Relaxed structures: Pnma CaTiO3(010) on P63/mmc CuScO2(11-20)

2 cells of CaTiO3(010) on 1 of CuScO2(11-20), with [001] along [1-100]; the film is strained by +4.5% and +3.8% in the plane and −2.0% along its normal. The learned potential PET-MAD placed the film on the substrate, for up to three pairs of terminations. DFT then relaxed up to 6 Å on each side of the interface, with the rest of the substrate held and the rest of the film rigid, and the same atoms of each slab alone.

The interface (20 Ca, 24 Cu, 108 O, 24 Sc and 20 Ti atoms), relaxed in r2SCAN+rVV10:
196
Lattice="5.5636 0 0 0 11.3781 0 0 0 50.4" pbc="T T F"
O 1.075 1.029 7.014
O 1.072 4.646 7.024
O 4.488 6.72 7.018
O 4.487 10.335 7.024
Sc 2.779 5.684 7.134
Sc 2.78 11.372 7.134
Cu 1.067 2.837 7.154
Cu 4.499 8.527 7.157
Sc 5.561 5.685 8.447
Sc 5.562 11.375 8.446
O 3.709 1.027 8.563
Cu 3.661 2.841 8.616
O 3.707 4.657 8.568
O 1.852 6.717 8.564
Cu 1.897 8.531 8.617
O 1.853 10.347 8.568
Cu 0.94 2.843 10.133
Cu 4.628 8.533 10.133
Sc 2.781 0.001 10.204
O 0.929 1.013 10.152
O 0.928 4.675 10.155
Sc 2.781 5.688 10.204
O 4.634 6.702 10.153
O 4.635 10.365 10.153
Sc 0 0 11.748
O 3.709 1.02 11.748
Cu 3.709 2.845 11.748
O 3.709 4.669 11.748
Sc 0 5.689 11.748
O 1.855 6.709 11.748
Cu 1.855 8.534 11.748
O 1.855 10.358 11.748
Sc 2.782 0 13.354
O 0.927 1.02 13.354
Cu 0.927 2.845 13.354
O 0.927 4.669 13.354
Sc 2.782 5.689 13.354
O 4.636 6.709 13.354
Cu 4.636 8.534 13.354
O 4.636 10.358 13.354
Sc 0 0 14.96
O 3.709 1.02 14.96
Cu 3.709 2.845 14.96
O 3.709 4.669 14.96
Sc 0 5.689 14.96
O 1.855 6.709 14.96
Cu 1.855 8.534 14.96
O 1.855 10.358 14.96
Sc 2.782 0 16.566
O 0.927 1.02 16.566
Cu 0.927 2.845 16.566
O 0.927 4.669 16.566
Sc 2.782 5.689 16.566
O 4.636 6.709 16.566
Cu 4.636 8.534 16.566
O 4.636 10.358 16.566
Sc 0 0 18.172
O 3.709 1.02 18.172
Cu 3.709 2.845 18.172
O 3.709 4.669 18.172
Sc 0 5.689 18.172
O 1.855 6.709 18.172
Cu 1.855 8.534 18.172
O 1.855 10.358 18.172
O 0.912 4.65 19.738
Sc 2.761 5.682 19.731
O 4.605 6.727 19.722
Sc 2.804 0.003 19.817
O 0.947 1.004 19.803
Cu 0.929 2.828 19.776
Cu 4.632 8.547 19.765
O 4.659 10.367 19.804
O 3.685 4.627 21.291
Sc 5.517 5.712 21.314
O 1.805 6.722 21.293
Cu 3.71 2.808 21.404
Cu 1.849 8.542 21.404
O 1.911 10.361 21.448
Sc 0.046 11.359 21.413
O 3.75 0.986 21.457
O 4.544 6.724 22.83
Cu 0.975 2.85 22.88
O 0.842 4.654 22.881
Sc 2.718 5.611 22.852
Cu 4.666 8.553 22.928
O 1.045 1.04 22.998
O 4.72 10.39 23.089
Sc 2.869 11.359 23.135
Cu 1.643 8.55 24.032
O 1.738 6.731 24.371
Cu 3.659 2.933 24.491
O 3.525 4.784 24.5
Sc 5.431 5.659 24.5
Sc 0.116 0.154 24.6
O 1.79 10.284 24.643
O 3.806 1.066 24.72
O 4.574 7.035 25.688
Ti 2.914 6.505 25.87
O 0.072 4.388 26.075
O 5.28 10.454 26.335
O 0.377 1.666 26.358
Ti 1.434 9.748 26.649
Ti 4.114 1.006 26.825
Ti 1.306 3.379 26.815
O 2.231 8.03 26.797
O 3.076 2.472 27.078
O 2.413 5.18 27.057
O 2.673 11.004 27.119
Ca 4.186 4.324 28.249
Ca 4.136 9.421 28.395
O 0.805 3.422 28.531
O 0.896 9.487 28.486
O 4.61 0.742 28.564
O 4.59 6.605 28.596
Ca 1.298 6.725 28.588
Ca 1.331 0.833 28.698
O 2.845 4.922 30.044
O 2.586 7.824 30.1
O 2.931 10.592 30.078
O 2.576 2.042 30.178
Ti 4.133 6.812 30.35
Ti 4.121 1.088 30.438
Ti 1.397 3.878 30.422
Ti 1.406 9.599 30.408
O 0.194 5.257 30.66
O 5.349 8.181 30.71
O 0.257 11.021 30.73
O 5.329 2.418 30.781
O 1.839 3.576 32.247
O 1.839 9.265 32.247
O 3.729 0.721 32.254
Ca 1.323 1.192 32.265
Ca 4.17 4.023 32.275
O 3.729 6.41 32.254
Ca 1.323 6.88 32.265
Ca 4.17 9.712 32.275
O 5.294 2.492 33.79
O 0.234 5.336 33.803
O 5.294 8.181 33.79
O 0.234 11.025 33.803
Ti 4.138 1.049 34.1
Ti 1.409 3.894 34.099
Ti 4.138 6.738 34.1
Ti 1.409 9.583 34.099
O 2.58 2.05 34.418
O 2.954 4.896 34.417
O 2.58 7.739 34.418
O 2.954 10.585 34.417
Ca 1.369 0.681 36
O 4.618 1.022 35.986
Ca 4.094 3.498 36.011
O 0.947 3.826 35.98
Ca 1.369 6.37 36
O 4.618 6.712 35.986
Ca 4.094 9.187 36.011
O 0.947 9.515 35.98
O 2.596 2.064 37.541
O 3.005 4.978 37.527
O 2.596 7.753 37.541
O 3.005 10.667 37.527
Ti 4.012 0.857 37.808
Ti 4.012 6.546 37.808
Ti 1.223 3.769 37.877
Ti 1.223 9.458 37.877
O 5.363 2.572 38.163
O 0.243 5.354 38.161
O 5.363 8.261 38.163
O 0.243 11.044 38.161
O 3.721 0.779 39.698
Ca 1.318 1.147 39.652
O 1.846 3.615 39.69
Ca 4.144 3.964 39.653
O 3.721 6.468 39.698
Ca 1.318 6.836 39.652
O 1.846 9.304 39.69
Ca 4.144 9.653 39.653
O 5.365 2.593 41.249
O 5.365 8.282 41.249
O 0.179 5.432 41.258
O 0.179 11.121 41.258
Ti 4.156 0.714 41.623
Ti 1.375 3.568 41.62
Ti 4.156 6.404 41.623
Ti 1.375 9.257 41.62
O 2.517 2.082 41.898
O 3.023 4.925 41.9
O 2.517 7.771 41.898
O 3.023 10.614 41.9
Ca 1.253 0.511 43.145
Ca 4.286 3.349 43.144
Ca 1.253 6.2 43.145
Ca 4.286 9.039 43.144
O 4.602 1.083 43.39
O 0.939 3.924 43.39
O 4.602 6.772 43.39
O 0.939 9.613 43.39

The strained slab of Pnma CaTiO3(010) alone (20 Ca, 60 O and 20 Ti atoms), relaxed in r2SCAN+rVV10:
100
Lattice="5.5636 0 0 0 11.3781 0 0 0 30.24" pbc="T T F"
O 0.12 2.128 6.661
O 5.418 4.972 6.663
O 0.12 7.817 6.66
O 5.418 10.661 6.663
Ti 4.283 1.04 6.975
Ti 1.254 3.883 6.974
Ti 4.283 6.729 6.975
Ti 1.254 9.572 6.974
O 2.932 2.295 7.128
O 2.607 5.14 7.126
O 2.931 7.984 7.128
O 2.607 10.829 7.126
Ca 1.439 1.068 8.527
Ca 4.099 3.914 8.524
Ca 1.439 6.757 8.527
Ca 4.099 9.603 8.524
O 4.615 0.782 8.742
O 0.925 3.625 8.742
O 4.615 6.471 8.742
O 0.925 9.314 8.742
O 2.619 2.063 10.297
O 2.916 4.912 10.289
O 2.619 7.752 10.297
O 2.916 10.6 10.289
Ti 4.129 1.088 10.621
Ti 1.405 3.938 10.621
Ti 4.129 6.777 10.621
Ti 1.405 9.627 10.621
O 5.324 2.442 10.936
O 0.213 5.286 10.934
O 5.324 8.131 10.936
O 0.213 10.975 10.934
O 3.731 0.713 12.443
O 1.841 3.568 12.436
O 3.731 6.402 12.443
O 1.841 9.258 12.436
Ca 1.324 1.184 12.454
Ca 4.171 4.016 12.465
Ca 1.324 6.873 12.454
Ca 4.171 9.705 12.465
O 5.295 2.485 13.979
O 0.235 5.328 13.992
O 5.295 8.174 13.979
O 0.235 11.017 13.992
Ti 4.139 1.041 14.29
Ti 1.41 3.886 14.288
Ti 4.139 6.73 14.29
Ti 1.41 9.575 14.288
O 2.581 2.042 14.608
O 2.956 4.889 14.606
O 2.581 7.731 14.608
O 2.956 10.578 14.606
Ca 1.37 0.674 16.19
O 4.619 1.015 16.176
Ca 4.095 3.491 16.201
O 0.948 3.819 16.169
Ca 1.37 6.363 16.19
O 4.619 6.704 16.176
Ca 4.095 9.18 16.201
O 0.948 9.508 16.169
O 2.597 2.057 17.731
O 3.006 4.971 17.716
O 2.597 7.746 17.731
O 3.006 10.66 17.716
Ti 4.013 0.85 17.998
Ti 4.013 6.539 17.998
Ti 1.224 3.762 18.066
Ti 1.224 9.451 18.066
O 5.364 2.564 18.352
O 0.244 5.347 18.35
O 5.364 8.253 18.352
O 0.244 11.036 18.35
Ca 1.319 1.14 19.842
Ca 4.145 3.957 19.842
Ca 1.319 6.829 19.842
Ca 4.145 9.646 19.842
O 3.723 0.772 19.887
O 1.847 3.607 19.88
O 3.723 6.461 19.887
O 1.847 9.296 19.88
O 5.366 2.585 21.439
O 0.18 5.424 21.447
O 5.366 8.274 21.439
O 0.18 11.113 21.447
Ti 4.157 0.707 21.813
Ti 1.375 3.561 21.809
Ti 4.157 6.396 21.813
Ti 1.375 9.25 21.809
O 2.518 2.075 22.088
O 3.024 4.918 22.09
O 2.518 7.764 22.088
O 3.024 10.607 22.09
Ca 1.254 0.503 23.335
Ca 4.287 3.342 23.334
Ca 1.254 6.192 23.335
Ca 4.287 9.031 23.334
O 4.603 1.075 23.58
O 0.94 3.917 23.58
O 4.603 6.764 23.58
O 0.94 9.605 23.58

The interface (20 Ca, 24 Cu, 108 O, 24 Sc and 20 Ti atoms), relaxed in r2SCAN+rVV10:
196
Lattice="5.5636 0 0 0 11.3781 0 0 0 50.4" pbc="T T F"
O 1.075 1.029 6.986
O 1.072 4.646 6.996
O 4.488 6.72 6.99
O 4.487 10.335 6.996
Cu 1.067 2.837 7.126
Sc 2.779 5.684 7.106
Cu 4.499 8.527 7.129
Sc 2.78 11.372 7.106
Sc 5.561 5.685 8.42
Sc 5.562 11.375 8.418
O 3.709 1.027 8.535
O 3.707 4.657 8.54
O 1.852 6.717 8.537
O 1.853 10.347 8.54
Cu 3.661 2.841 8.588
Cu 1.897 8.531 8.589
O 0.929 1.013 10.124
Cu 0.94 2.843 10.105
O 0.928 4.675 10.127
O 4.634 6.702 10.126
Cu 4.628 8.533 10.105
O 4.635 10.365 10.126
Sc 2.781 0.001 10.176
Sc 2.781 5.688 10.176
Sc 0 0 11.72
O 3.709 1.02 11.72
Cu 3.709 2.845 11.72
O 3.709 4.669 11.72
Sc 0 5.689 11.72
O 1.855 6.709 11.72
Cu 1.855 8.534 11.72
O 1.855 10.358 11.72
Sc 2.782 0 13.326
O 0.927 1.02 13.326
Cu 0.927 2.845 13.326
O 0.927 4.669 13.326
Sc 2.782 5.689 13.326
O 4.636 6.709 13.326
Cu 4.636 8.534 13.326
O 4.636 10.358 13.326
Sc 0 0 14.932
O 3.709 1.02 14.932
Cu 3.709 2.845 14.932
O 3.709 4.669 14.932
Sc 0 5.689 14.932
O 1.855 6.709 14.932
Cu 1.855 8.534 14.932
O 1.855 10.358 14.932
Sc 2.782 0 16.538
O 0.927 1.02 16.538
Cu 0.927 2.845 16.538
O 0.927 4.669 16.538
Sc 2.782 5.689 16.538
O 4.636 6.709 16.538
Cu 4.636 8.534 16.538
O 4.636 10.358 16.538
Sc 0 0 18.144
O 3.709 1.02 18.144
Cu 3.709 2.845 18.144
O 3.709 4.669 18.144
Sc 0 5.689 18.144
O 1.855 6.709 18.144
Cu 1.855 8.534 18.144
O 1.855 10.358 18.144
O 0.91 1.026 19.746
Cu 0.925 2.844 19.726
O 0.948 4.663 19.733
Sc 2.799 5.7 19.748
O 4.658 6.715 19.742
Cu 4.645 8.537 19.744
O 4.622 10.359 19.746
Sc 2.766 0.005 19.756
Sc 5.528 0.013 21.321
O 3.747 4.667 21.32
Sc 0.032 5.669 21.308
O 1.872 6.709 21.339
O 1.807 10.358 21.339
O 3.677 1.012 21.358
Cu 3.72 2.84 21.394
Cu 1.841 8.534 21.367
O 4.683 6.769 22.891
Cu 4.641 8.567 22.865
O 0.891 1.056 22.956
Cu 0.898 2.87 22.955
O 0.973 4.681 22.966
Sc 2.84 5.677 22.978
O 4.602 10.366 22.951
Sc 2.73 11.341 23.003
Cu 3.748 2.835 24.359
O 3.919 4.674 24.368
Sc 0.048 5.825 24.424
Cu 1.939 8.509 24.377
Sc 5.514 0.064 24.455
O 3.65 0.994 24.498
O 1.691 10.32 24.523
O 1.947 6.685 24.56
O 0.022 0.394 26.447
O 5.353 6.106 26.417
Ca 3.026 5.562 26.491
O 3.585 9.007 26.527
Ca 2.842 11.261 26.495
O 3.509 3.21 26.584
Ca 0.182 8.479 26.743
Ca 0.108 2.761 26.793
O 1.934 7.135 27.946
O 1.908 1.442 28.032
O 1.424 4.252 27.978
O 1.461 9.913 28.03
Ti 2.94 8.698 28.216
Ti 2.88 3.006 28.264
Ti 0.125 0.212 28.383
Ti 0.131 5.915 28.353
O 4.272 4.79 28.648
O 4.717 1.842 28.679
O 4.735 7.548 28.655
O 4.273 10.474 28.654
O 0.765 0.063 30.196
Ca 3.077 0.543 30.231
O 2.621 2.935 30.211
O 0.759 5.772 30.178
Ca 3.083 6.249 30.223
O 2.646 8.605 30.196
Ca 0.251 9.068 30.248
Ca 0.218 3.398 30.259
O 4.707 1.841 31.735
O 4.203 4.687 31.722
O 4.707 7.53 31.735
O 4.203 10.376 31.722
Ti 0.318 0.399 32.031
Ti 3.047 3.243 32.033
Ti 0.318 6.088 32.031
Ti 3.047 8.932 32.033
O 1.863 1.402 32.35
O 1.863 7.091 32.35
O 1.489 4.244 32.351
O 1.489 9.933 32.351
Ca 3.003 0.004 33.944
O 5.419 0.332 33.912
Ca 0.278 2.876 33.933
O 3.527 3.217 33.919
Ca 3.003 5.693 33.944
O 5.419 6.021 33.912
Ca 0.278 8.565 33.933
O 3.527 8.906 33.919
O 1.914 1.484 35.459
O 1.505 4.259 35.474
O 1.914 7.173 35.459
O 1.505 9.948 35.474
Ti 2.921 3.052 35.741
Ti 2.921 8.741 35.741
Ti 0.132 0.275 35.809
Ti 0.132 5.964 35.809
O 4.716 1.86 36.093
O 4.272 4.766 36.095
O 4.716 7.549 36.093
O 4.272 10.455 36.095
O 0.748 0.081 37.644
O 0.748 5.77 37.644
Ca 3.079 0.529 37.673
O 2.638 2.915 37.651
Ca 0.232 3.386 37.662
Ca 3.079 6.218 37.673
O 2.638 8.604 37.651
Ca 0.232 9.075 37.662
O 4.722 1.818 39.163
O 4.206 4.669 39.185
O 4.722 7.507 39.163
O 4.206 10.358 39.185
Ti 0.332 0.449 39.459
Ti 3.02 3.286 39.466
Ti 0.332 6.138 39.459
Ti 3.02 8.975 39.466
O 1.88 1.387 39.778
O 1.493 4.221 39.807
O 1.88 7.076 39.778
O 1.493 9.911 39.807
O 3.518 2.997 41.346
O 3.518 8.686 41.346
O 5.462 0.221 41.35
O 5.462 5.91 41.35
Ca 3.027 0.355 41.551
Ca 0.309 3.165 41.621
Ca 3.027 6.044 41.551
Ca 0.309 8.854 41.621
O 1.727 1.733 42.999
O 1.829 4.51 42.954
O 1.727 7.422 42.999
O 1.829 10.199 42.954
Ti 0.126 0.263 43.143
Ti 3.065 3.127 43.085
Ti 0.126 5.952 43.143
Ti 3.065 8.816 43.085
O 4.494 1.575 43.424
O 4.599 4.44 43.389
O 4.494 7.264 43.424
O 4.599 10.129 43.389

The strained slab of Pnma CaTiO3(010) alone (20 Ca, 60 O and 20 Ti atoms), relaxed in r2SCAN+rVV10:
100
Lattice="5.5636 0 0 0 11.3781 0 0 0 30.24" pbc="T T F"
O 5.391 0.426 6.662
O 3.519 3.27 6.662
O 5.393 6.114 6.661
O 3.521 8.958 6.662
Ca 0.156 2.693 6.91
Ca 3.19 5.537 6.909
Ca 0.159 8.382 6.909
Ca 3.19 11.226 6.909
O 1.935 1.413 8.138
O 1.412 4.257 8.139
O 1.937 7.102 8.139
O 1.413 9.947 8.138
Ti 0.282 0.061 8.425
Ti 3.064 2.906 8.426
Ti 0.282 5.751 8.426
Ti 3.067 8.595 8.427
O 4.649 1.945 8.811
O 4.261 4.79 8.809
O 4.652 7.634 8.811
O 4.261 10.478 8.809
O 0.749 0.095 10.349
O 0.749 5.784 10.35
Ca 3.102 0.532 10.426
O 2.598 2.939 10.35
Ca 0.247 3.375 10.427
Ca 3.101 6.221 10.426
O 2.599 8.627 10.35
Ca 0.248 9.064 10.427
O 4.702 1.84 11.891
O 4.198 4.686 11.878
O 4.702 7.529 11.891
O 4.198 10.375 11.878
Ti 0.314 0.398 12.187
Ti 3.042 3.242 12.189
Ti 0.314 6.087 12.187
Ti 3.042 8.931 12.189
O 1.859 1.401 12.505
O 1.484 4.243 12.507
O 1.859 7.09 12.505
O 1.484 9.932 12.507
Ca 2.998 0.003 14.1
O 5.414 0.331 14.068
Ca 0.273 2.875 14.088
O 3.522 3.216 14.074
Ca 2.998 5.692 14.1
O 5.414 6.02 14.068
Ca 0.273 8.564 14.088
O 3.522 8.905 14.074
O 1.909 1.483 15.615
O 1.5 4.258 15.629
O 1.909 7.172 15.615
O 1.5 9.947 15.629
Ti 2.916 3.051 15.896
Ti 2.916 8.74 15.896
Ti 0.127 0.274 15.965
Ti 0.127 5.963 15.965
O 4.711 1.859 16.249
O 4.711 7.548 16.249
O 4.267 4.765 16.251
O 4.267 10.454 16.251
O 0.744 0.081 17.8
Ca 3.074 0.528 17.828
O 2.634 2.914 17.807
Ca 0.227 3.385 17.818
O 0.744 5.77 17.8
Ca 3.074 6.217 17.828
O 2.634 8.603 17.807
Ca 0.227 9.074 17.818
O 4.717 1.818 19.319
O 4.202 4.668 19.34
O 4.717 7.507 19.319
O 4.202 10.357 19.34
Ti 0.327 0.448 19.614
Ti 3.015 3.286 19.621
Ti 0.327 6.137 19.614
Ti 3.015 8.975 19.621
O 1.875 1.386 19.933
O 1.875 7.075 19.933
O 1.488 4.221 19.963
O 1.488 9.91 19.963
O 5.457 0.22 21.506
O 3.513 2.996 21.502
O 5.457 5.909 21.506
O 3.513 8.685 21.502
Ca 3.022 0.354 21.706
Ca 3.022 6.043 21.706
Ca 0.305 3.164 21.777
Ca 0.305 8.853 21.777
O 1.824 4.51 23.11
O 1.824 10.199 23.11
O 1.722 1.732 23.155
Ti 3.06 3.127 23.241
O 1.722 7.421 23.155
Ti 3.06 8.816 23.241
Ti 0.121 0.263 23.299
Ti 0.121 5.952 23.299
O 4.595 4.439 23.545
O 4.595 10.128 23.545
O 4.489 1.575 23.58
O 4.489 7.264 23.58
